Relaxed point defects in In2ZnSnN4 (Pmn21)

Each is one defect in a periodic cell, named by the atoms that it adds and removes. Nearby atoms may have rearranged, and its site needn't be the most stable one. Unless it was free, the lattice is the bulk crystal's, which may come from another functional.

O in place of one N atom (In16N31OSn8Zn8, charge -1), loosely relaxed in r2SCAN+rVV10:
64
Lattice="6.8943 5.9827 -5.5825 6.8943 -5.9827 -5.5825 -6.8943 5.9827 -5.5825" pbc="T T T"
N 6.856 5.075 -14.687
In 5.172 4.019 -13.92
In 8.57 4.049 -13.941
Zn 3.447 6.927 -13.925
N 3.445 0.897 -11.949
N 6.868 0.923 -11.871
N 10.324 0.936 -11.893
N 3.416 6.887 -11.884
N 1.686 4.032 -11.811
N 5.129 4.012 -11.752
N 8.594 4.036 -11.774
N 1.704 10.011 -11.78
In 1.731 1.959 -11.185
In 8.598 1.97 -11.154
Zn -0.014 4.972 -11.151
Zn 6.855 4.981 -11.155
In 5.116 1.951 -11.105
Sn 3.402 4.976 -11.106
In 1.725 7.955 -11.122
Zn -0.023 10.97 -11.139
O 2.72 2.394 -9.393
N 6.909 -0.965 -9.12
N 10.326 -0.968 -9.095
N 3.435 -0.929 -9.09
N -0.005 5.013 -9.106
N 6.87 5.006 -9.103
N 3.441 5.153 -9.05
N -1.826 1.919 -8.973
N 5.341 1.913 -8.964
N 8.673 1.927 -8.991
N -1.72 7.922 -9.002
N 1.699 7.952 -8.96
In 5.175 -1.978 -8.373
In 8.617 -2.029 -8.383
Zn 3.632 0.963 -8.367
Sn 0.052 1.093 -8.415
In -1.742 3.975 -8.369
In 1.74 3.971 -8.393
In 5.116 3.971 -8.398
In 8.601 3.986 -8.37
Sn -0.011 6.939 -8.353
Sn 6.996 0.932 -8.331
Zn 3.441 7.022 -8.346
N 6.878 -5.054 -6.297
N -0.043 0.885 -6.303
N 3.437 0.935 -6.346
N 6.903 0.912 -6.261
N 5.153 -1.949 -6.206
N -1.735 4.018 -6.198
N 1.713 4.012 -6.223
N 5.156 4.037 -6.222
Sn 3.429 -0.981 -5.578
In -1.743 1.941 -5.588
In 1.679 1.941 -5.596
In 5.168 1.979 -5.588
Sn -3.458 4.991 -5.583
Zn -0.01 4.979 -5.586
Sn 3.431 4.996 -5.583
In 5.145 -4.013 -5.543
N 3.435 -0.943 -3.515
N 1.716 1.896 -3.428
N -1.727 1.959 -3.415
Sn -0.024 0.946 -2.792
Zn 3.457 0.971 -2.809

O in place of one N atom (In40N79OSn20Zn20, charge +1), relaxed in r2SCAN+rVV10:
160
Lattice="-13.7885 0 0 -6.8943 -5.9827 11.1649 -6.8943 11.9654 5.5825" pbc="T T T"
N -13.791 -0.951 2.045
N -6.897 -0.945 2.046
N -10.344 -0.932 2.074
N -3.447 -0.932 2.075
N -15.502 1.936 2.158
N -12.076 1.936 2.158
N -8.622 1.939 2.168
N -5.167 1.938 2.169
Sn -13.789 0.953 2.804
Zn -10.338 0.983 2.796
Sn -6.895 0.967 2.8
Zn -3.45 0.983 2.797
In -15.567 3.961 2.81
In -12.01 3.961 2.81
In -8.609 4.001 2.793
In -5.18 4.002 2.792
N -17.233 0.948 4.839
N -10.345 0.948 4.839
N -17.235 6.927 4.837
N -10.344 6.927 4.835
N -13.789 0.935 4.868
N -6.895 0.937 4.87
N -15.499 4.048 4.948
N -12.075 4.047 4.947
N -13.789 6.904 4.859
N -6.895 6.914 4.863
N -15.509 -1.938 4.961
N -12.067 -1.938 4.961
N -8.614 -1.934 4.965
N -5.173 -1.935 4.965
N -8.618 4.045 4.957
N -5.168 4.045 4.956
N -18.963 10.025 4.959
N -15.509 10.018 4.956
N -12.071 10.019 4.957
N -8.617 10.025 4.959
Sn -17.233 -0.968 5.59
Zn -13.788 -0.99 5.585
Sn -10.342 -0.968 5.59
Zn -6.893 -0.984 5.591
In -15.513 1.976 5.594
In -12.065 1.975 5.593
In -8.622 1.98 5.587
In -5.167 1.98 5.586
Sn -17.236 5.016 5.589
Zn -13.785 4.99 5.595
Sn -10.339 5.016 5.589
Zn -6.892 4.996 5.582
In -18.961 7.962 5.586
In -15.52 7.96 5.597
In -12.058 7.961 5.596
In -8.618 7.962 5.585
Sn -17.236 10.991 5.588
Zn -13.791 10.975 5.585
Sn -10.344 10.991 5.589
Zn -6.897 10.972 5.583
N -13.789 -0.948 7.628
N -6.895 -0.949 7.641
N -13.788 5.04 7.627
N -6.894 5.037 7.624
N -15.513 -4.053 7.748
N -12.061 -4.053 7.75
N -17.235 -0.936 7.662
N -10.342 -0.936 7.662
N -17.232 5.045 7.654
N -10.346 5.045 7.654
N -8.622 7.915 7.75
N -8.622 -4.049 7.756
N -5.163 -4.05 7.757
N -18.958 1.936 7.756
N -15.513 1.939 7.753
N -12.065 1.938 7.752
N -8.62 1.936 7.756
N -18.955 7.916 7.751
N -15.514 7.92 7.755
N -12.064 7.92 7.755
In -18.958 -1.986 8.374
In -15.507 -1.988 8.372
In -12.07 -1.988 8.372
In -8.619 -1.987 8.374
Zn -17.233 0.988 8.374
Sn -13.789 0.964 8.381
Zn -10.344 0.987 8.374
Sn -6.894 0.968 8.378
In -18.962 4.005 8.373
In -15.507 4.002 8.38
In -12.07 4.001 8.38
In -8.614 4.005 8.373
Sn -20.683 6.949 8.38
Zn -17.235 6.966 8.376
Sn -13.788 6.951 8.388
Zn -10.342 6.966 8.376
In -18.96 9.979 8.377
In -15.512 9.988 8.381
In -12.069 9.988 8.381
In -8.62 9.978 8.377
N -13.789 -5.055 10.446
N -6.895 -5.055 10.444
N -17.232 -5.045 10.417
N -10.346 -5.044 10.418
N -17.233 0.944 10.417
N -13.79 0.929 10.449
N -10.345 0.944 10.417
N -20.682 6.913 10.447
N -17.235 6.927 10.419
N -10.343 6.926 10.418
N -15.511 -1.943 10.542
N -12.066 -1.943 10.542
N -20.683 0.93 10.462
N -22.402 4.046 10.54
N -18.96 4.045 10.54
N -15.507 4.045 10.543
N -12.068 4.043 10.542
N -13.788 6.917 10.455
N -18.966 -1.94 10.562
N -8.609 -1.939 10.563
Zn -20.68 -0.995 11.065
In -22.417 1.985 11.15
In -18.949 1.985 11.15
In -18.955 -4.019 11.153
In -15.512 -4.009 11.167
In -12.065 -4.009 11.167
In -8.622 -4.018 11.153
Sn -17.228 -0.967 11.162
Zn -13.789 -0.991 11.164
Sn -10.347 -0.967 11.162
In -15.51 1.982 11.166
In -12.068 1.98 11.166
Zn -20.68 4.995 11.166
Sn -17.233 5.015 11.169
Zn -13.786 4.995 11.169
Sn -10.342 5.014 11.168
In -22.407 7.96 11.164
In -18.957 7.961 11.165
In -15.516 7.964 11.169
In -12.06 7.964 11.169
N -17.249 -0.932 13.234
N -13.789 -0.944 13.207
N -10.328 -0.932 13.234
N -24.13 5.038 13.237
N -20.683 5.025 13.21
N -17.236 5.04 13.237
N -13.789 5.032 13.211
O -20.683 -0.921 13.257
N -22.414 1.916 13.32
N -18.953 1.917 13.32
N -15.516 1.933 13.331
N -12.061 1.932 13.332
Zn -24.141 0.984 13.966
Sn -20.682 1.034 13.981
Zn -17.224 0.984 13.963
Sn -13.789 0.969 13.962
In -22.409 4.003 13.958
In -18.957 4.003 13.958
In -15.509 3.999 13.959
In -12.069 3.998 13.959
Sn -20.681 6.944 13.959
Sn -13.787 6.946 13.957
Zn -24.124 6.96 13.956
Zn -17.236 6.961 13.957
